Relaxed surfaces of GeTe4Bi4 (P-3m1)

Miller indices refer to the conventional cell with roughly a = 4.4 Å, c = 17.8 Å. A slab's termination, or an adsorbate's site, needn't be the most stable one. Unless it was free, the lattice is the bulk crystal's, which may come from another functional.

A (12-32) slab (64 Bi, 16 Ge and 64 Te atoms), relaxed in r2SCAN+D4 with the first 54 atoms held:
144
Lattice="18.473 0 0 -4.1775 22.8637 0 0 0 25.817" pbc="T T F"
Te 12.172 7.287 10.926
Bi 9.003 9.239 10.884
Te 10.084 18.719 10.926
Bi 6.914 20.671 10.884
Bi 14.37 5.157 11.126
Bi 12.281 16.589 11.126
Te 16.885 3.085 11.274
Te 14.796 14.517 11.274
Ge 0.522 0.939 11.489
Ge -1.567 12.371 11.489
Te 0.544 10.225 11.703
Te -1.545 21.657 11.703
Bi 3.058 8.153 11.852
Bi 0.97 19.585 11.852
Bi 8.426 4.071 12.094
Te 5.256 6.023 12.052
Bi 6.337 15.503 12.094
Te 3.167 17.455 12.052
Bi 10.57 1.931 12.303
Te 11.65 11.411 12.345
Bi 8.481 13.363 12.303
Te 9.561 22.843 12.345
Bi 13.848 9.281 12.545
Bi 11.759 20.713 12.545
Te 16.363 7.209 12.694
Te 14.274 18.641 12.694
Ge 0 5.063 12.909
Ge -2.089 16.495 12.909
Te 2.11 2.917 13.123
Te 0.022 14.349 13.123
Bi 4.625 0.845 13.272
Bi 2.536 12.277 13.272
Bi 7.903 8.195 13.514
Te 4.734 10.147 13.472
Bi 5.815 19.626 13.514
Te 2.645 21.579 13.472
Bi 10.047 6.055 13.723
Bi 7.959 17.487 13.723
Te 13.217 4.103 13.765
Te 11.128 15.534 13.765
Bi 15.415 1.973 13.965
Bi 13.326 13.405 13.965
Te 15.841 11.333 14.114
Te 13.752 22.764 14.114
Ge -0.522 9.187 14.328
Ge -2.611 20.618 14.328
Te 1.588 7.041 14.543
Te -0.501 18.473 14.543
Bi 4.103 4.969 14.691
Bi 2.014 16.401 14.691
Bi 9.47 0.886 14.933
Te 6.301 2.839 14.891
Bi 7.381 12.318 14.933
Te 4.212 14.271 14.891
Te -0.109 9.206 7.458
Te -2.241 20.832 7.499
Ge -4.083 22.788 7.578
Te 4.613 5.006 7.711
Bi 2.45 7.093 7.704
Te 2.416 16.364 7.681
Bi 0.412 18.407 7.692
Te 8.989 21.854 8.039
Bi 7.706 3.036 8.135
Te 11.084 10.49 8.066
Bi 5.581 14.451 8.19
Bi 10.178 1.331 8.274
Bi 8.059 12.766 8.287
Bi 10.981 19.795 8.349
Te 15.786 6.178 8.532
Bi 13.215 8.542 8.451
Te 13.717 17.63 8.567
Ge -0.653 4.324 8.932
Ge -2.755 15.763 8.926
Te 1.479 1.856 8.989
Bi 1.521 11.095 9.012
Te 4.017 9.099 9.124
Te -0.59 13.325 9.051
Te 1.905 20.514 9.079
Bi -0.389 22.607 9.076
Te 12.45 3.117 9.359
Bi 9.304 5.233 9.445
Te 10.356 14.582 9.401
Bi 7.2 16.673 9.45
Bi 14.513 1.03 9.636
Bi 7.11 7.27 9.559
Bi 12.433 12.523 9.656
Bi 4.971 18.67 9.666
Ge -1.219 8.187 9.761
Te 15.145 10.289 9.88
Te 13.119 21.786 9.9
Ge -3.366 19.604 9.972
Bi 3.785 3.989 10.278
Te 1.112 6.014 10.268
Bi 1.472 15.245 10.283
Te -1.021 17.471 10.312
Te 3.793 13.286 10.425
Te 5.94 1.871 10.455
Bi 6.871 11.377 10.672
Bi 4.791 22.814 10.657
Bi 9.513 10.18 15.145
Bi 7.416 21.607 15.16
Te 12.591 8.271 15.392
Te 10.445 19.687 15.362
Te 17.405 4.087 15.505
Bi 14.912 6.313 15.534
Te 15.273 15.544 15.549
Bi 12.599 17.569 15.539
Ge 1.278 1.954 15.845
Te 1.239 11.269 15.937
Te -0.912 22.635 15.918
Ge -0.869 13.371 16.056
Bi 11.414 2.888 16.151
Bi 3.951 9.035 16.161
Bi 1.871 20.528 16.181
Bi 9.274 14.288 16.258
Bi 9.185 4.885 16.367
Te 6.028 6.976 16.416
Bi 7.081 16.325 16.372
Te 3.934 18.441 16.458
Te 14.479 1.043 16.738
Te 12.367 12.458 16.693
Bi 12.596 21.815 16.741
Te -1.498 8.233 16.766
Bi 14.863 10.463 16.805
Te -3.567 19.702 16.828
Ge 0.666 5.795 16.891
Ge -1.436 17.233 16.885
Te 2.668 3.928 17.25
Te 0.598 15.379 17.285
Bi 3.169 13.016 17.366
Bi 5.403 1.762 17.468
Bi 8.325 8.791 17.53
Bi 6.206 20.226 17.543
Bi 10.803 7.107 17.627
Bi 8.678 18.522 17.682
Te 5.3 11.068 17.751
Te 3.218 22.567 17.778
Bi 15.972 3.151 18.125
Te 13.968 5.194 18.136
Bi 13.934 14.465 18.113
Te 11.771 16.551 18.106
Ge -2.183 21.634 18.239
Te 0.153 0.725 18.318
Te -1.98 12.352 18.359

A (11-26) slab (24 Bi, 6 Ge and 24 Te atoms), relaxed in r2SCAN+D4 with the first 22 atoms held:
54
Lattice="7.6078 0 0 0 22.262 0 0 0 25.575" pbc="T T F"
Ge 0 19.662 10.77
Te 0 12.701 11.107
Bi 1.268 1.671 11.182
Bi 1.268 9.204 11.264
Te 1.268 17.044 11.573
Te 2.536 20.98 11.738
Bi 2.536 6.558 12.046
Bi 2.536 14.091 12.129
Te 3.804 3.062 12.203
Ge 3.804 18.362 12.54
Te 3.804 11.401 12.878
Bi 5.072 0.371 12.952
Bi 5.072 7.904 13.035
Te 5.072 15.744 13.343
Te 6.34 19.68 13.508
Bi 6.34 5.258 13.816
Bi 6.34 12.791 13.899
Te 0 1.762 13.973
Ge 0 17.062 14.311
Te 0 10.101 14.648
Bi 1.268 21.333 14.722
Bi 1.268 6.604 14.805
Te 0.061 15.275 7.58
Ge 0.214 22.232 7.579
Bi 1.335 4.291 7.858
Te 2.477 1.602 8.122
Te 1.252 19.771 8.106
Bi 2.641 8.854 8.642
Te 3.724 5.776 8.652
Bi 2.373 16.597 8.791
Te 3.796 14.023 9.132
Ge 3.661 20.7 9.213
Bi 5.103 3.103 9.557
Bi 4.837 10.5 9.765
Te 5.1 18.439 9.773
Te 6.429 0.131 9.939
Bi 6.324 15.271 10.118
Bi 6.322 7.921 10.265
Te 0.018 4.443 10.559
Te 1.225 14.472 14.861
Te 2.544 18.368 15.194
Bi 2.672 3.922 15.469
Te 3.796 0.47 15.627
Bi 2.618 11.573 15.701
Ge 4.05 16.065 15.861
Bi 5.398 19.909 16.356
Te 3.696 8.9 16.486
Bi 5.147 5.294 16.585
Te 5.172 12.932 16.894
Te 6.428 17.143 16.851
Bi 6.544 2.641 17.041
Bi 6.157 10.22 17.216
Te 0.118 21.351 17.413
Bi 0.879 4.712 17.699

A (11-28) slab (28 Bi, 7 Ge and 28 Te atoms), relaxed in r2SCAN+D4 with the first 21 atoms held:
63
Lattice="7.6078 0 0 0 25.1127 0 0 0 25.1704" pbc="T T F"
Te 6.34 15.525 10.591
Ge 0 12.821 11.016
Te 1.268 10.116 11.441
Bi 5.072 0.861 11.6
Bi 2.536 7.114 11.575
Te 0 19.76 11.664
Te 3.804 4.345 11.938
Bi 1.268 16.991 12.026
Bi 6.34 23.244 12.001
Te 2.536 13.989 12.16
Ge 3.804 11.284 12.585
Te 5.072 8.579 13.01
Bi 6.34 5.577 13.145
Te 3.804 18.224 13.233
Bi 1.268 24.437 13.169
Te 0 2.808 13.507
Bi 5.072 15.455 13.595
Bi 2.536 21.707 13.57
Te 6.34 12.452 13.729
Ge 0 9.748 14.154
Te 1.268 7.043 14.58
Te 0.044 8.912 7.258
Te 6.241 19.007 7.467
Bi 5.231 21.704 7.648
Bi 2.858 1.908 7.755
Ge 0.2 15.732 8.253
Te 1.17 13.136 8.429
Bi 4.854 3.834 8.664
Bi 2.333 10.077 8.656
Te 3.767 7.394 8.8
Te 7.595 22.893 8.815
Bi 6.329 1.261 8.877
Bi 1.167 20.094 8.933
Te 2.433 17.064 9.029
Ge 3.565 14.087 9.602
Bi 6.323 8.634 9.808
Te 5.089 11.686 9.919
Bi 1.164 2.494 10.139
Bi 2.607 24.906 10.248
Te 3.79 21.309 10.258
Te 0.004 5.905 10.362
Bi 5.081 18.543 10.416
Bi 2.526 4.025 14.754
Te 7.604 16.663 14.809
Te 3.818 1.259 14.913
Bi 5.001 22.775 14.922
Bi 6.444 20.075 15.031
Te 2.519 10.882 15.251
Bi 1.285 13.934 15.362
Ge 4.043 8.482 15.568
Te 5.175 5.505 16.141
Bi 6.441 2.475 16.238
Bi 1.279 21.307 16.293
Te 3.841 15.174 16.37
Te 0.013 24.788 16.355
Bi 5.275 12.491 16.515
Bi 2.754 18.735 16.507
Te 6.437 9.433 16.741
Ge 7.408 6.836 16.917
Bi 4.749 20.66 17.416
Bi 2.377 0.865 17.523
Te 1.367 3.561 17.703
Te 7.564 13.656 17.913

A (11-23) slab (40 Bi, 10 Ge and 40 Te atoms), relaxed in r2SCAN+D4 with the first 36 atoms held:
90
Lattice="15.2156 0 0 3.8039 19.1146 0 0 0 24.768" pbc="T T F"
Bi 1.268 2.703 10.562
Bi 8.876 2.703 10.562
Bi 5.072 9.206 10.61
Bi 12.68 9.206 10.61
Te 8.876 16.066 10.79
Te 16.484 16.066 10.79
Te 3.804 4.323 11.157
Te 11.412 4.323 11.157
Ge 3.804 17.601 11.353
Ge 11.412 17.601 11.353
Te 7.608 11.764 11.55
Te 15.216 11.764 11.55
Te 2.536 0.021 11.917
Te 10.144 0.021 11.917
Bi 6.34 6.881 12.096
Bi 13.948 6.881 12.096
Bi 10.144 13.383 12.144
Bi 17.752 13.383 12.144
Bi 5.072 1.946 12.624
Bi 12.68 1.946 12.624
Bi 8.876 8.449 12.672
Bi 16.484 8.449 12.672
Te 5.072 15.309 12.851
Te 12.68 15.309 12.851
Te 7.608 3.566 13.218
Te 15.216 3.566 13.218
Ge 7.608 16.844 13.415
Ge 15.216 16.844 13.415
Te 3.804 11.007 13.611
Te 11.412 11.007 13.611
Te 10.144 18.378 13.978
Te 17.752 18.378 13.978
Bi 2.536 6.124 14.158
Bi 10.144 6.124 14.158
Bi 6.34 12.626 14.206
Bi 13.948 12.626 14.206
Te 15.112 13.511 7.336
Te 7.528 13.395 7.381
Ge 0.173 0.008 7.587
Te 2.398 1.495 7.907
Te 10.091 1.576 7.986
Bi 9.918 14.849 8.127
Bi 6.464 8.005 8.216
Bi 17.506 14.922 8.214
Bi 14.106 7.938 8.258
Bi 12.538 3.494 8.578
Bi 5.187 3.606 8.699
Bi 8.668 9.922 8.772
Bi 16.201 9.956 8.929
Te 4.995 16.898 8.851
Te 12.561 16.866 8.922
Te 7.601 5.229 9.023
Te 15.132 5.155 9
Te 3.752 12.584 9.299
Ge 14.825 18.528 9.331
Te 11.331 12.594 9.365
Ge 7.344 18.505 9.402
Te 13.968 0.862 9.893
Te 6.247 0.982 9.922
Bi 6.357 14.029 9.947
Bi 13.873 14.233 9.864
Bi 2.539 7.642 10.018
Bi 10.158 7.64 10.017
Bi 1.251 1.301 14.821
Bi 5.069 7.687 14.75
Bi 12.665 7.69 14.751
Te 16.577 14.348 14.846
Bi 8.95 1.097 14.904
Te 8.856 14.467 14.875
Te 11.493 2.736 15.403
Ge 4.067 15.94 15.366
Ge 11.803 15.917 15.437
Te 3.855 2.746 15.469
Te 15.222 10.101 15.745
Bi 6.623 5.373 15.839
Te 7.691 10.174 15.768
Te 14.066 17.578 15.846
Te 6.417 17.546 15.917
Bi 14.156 5.407 15.996
Bi 2.421 11.724 16.069
Bi 10.286 11.835 16.19
Bi 8.718 7.392 16.51
Bi 5.318 0.408 16.554
Bi 12.906 0.48 16.641
Bi 16.36 7.325 16.552
Te 12.732 13.754 16.782
Te 5.21 13.835 16.861
Ge 7.435 15.322 17.181
Te 7.711 1.819 17.432
Te 15.295 1.935 17.387

A (11-23) slab (20 Bi, 5 Ge and 20 Te atoms), relaxed in r2SCAN+D4 with the first 18 atoms held:
45
Lattice="7.6078 0 0 3.8039 19.1146 0 0 0 24.5716" pbc="T T F"
Bi 1.268 2.703 10.562
Bi 5.072 9.206 10.61
Te 8.876 16.066 10.79
Te 3.804 4.323 11.157
Ge 3.804 17.601 11.353
Te 7.608 11.764 11.55
Te 2.536 0.021 11.917
Bi 6.34 6.881 12.096
Bi 10.144 13.383 12.144
Bi 5.072 1.946 12.624
Bi 8.876 8.449 12.672
Te 5.072 15.309 12.851
Te 7.608 3.566 13.218
Ge 7.608 16.844 13.415
Te 3.804 11.007 13.611
Te 10.144 18.378 13.978
Bi 2.536 6.124 14.158
Bi 6.34 12.626 14.206
Te 7.558 13.425 7.37
Ge 3.955 19.088 7.645
Te 2.398 1.45 7.889
Bi 6.525 7.987 8.234
Bi 9.922 14.909 8.236
Bi 4.915 4.073 8.484
Bi 8.739 9.902 8.695
Te 7.52 5.201 8.932
Te 5.027 16.86 8.9
Te 3.752 12.554 9.307
Ge 7.377 18.533 9.384
Te 6.369 0.781 9.936
Bi 6.356 13.993 9.939
Bi 2.555 7.639 9.998
Bi 5.05 7.721 14.74
Te 8.95 14.392 14.822
Bi 1.342 1.118 14.872
Te 3.885 2.756 15.362
Ge 4.178 15.914 15.416
Te 7.608 10.24 15.833
Te 6.463 17.577 15.827
Bi 6.566 5.49 15.993
Bi 2.662 12.033 16.126
Bi 5.337 0.458 16.547
Bi 8.71 7.485 16.468
Te 5.121 13.763 16.815
Te 7.73 1.844 17.407
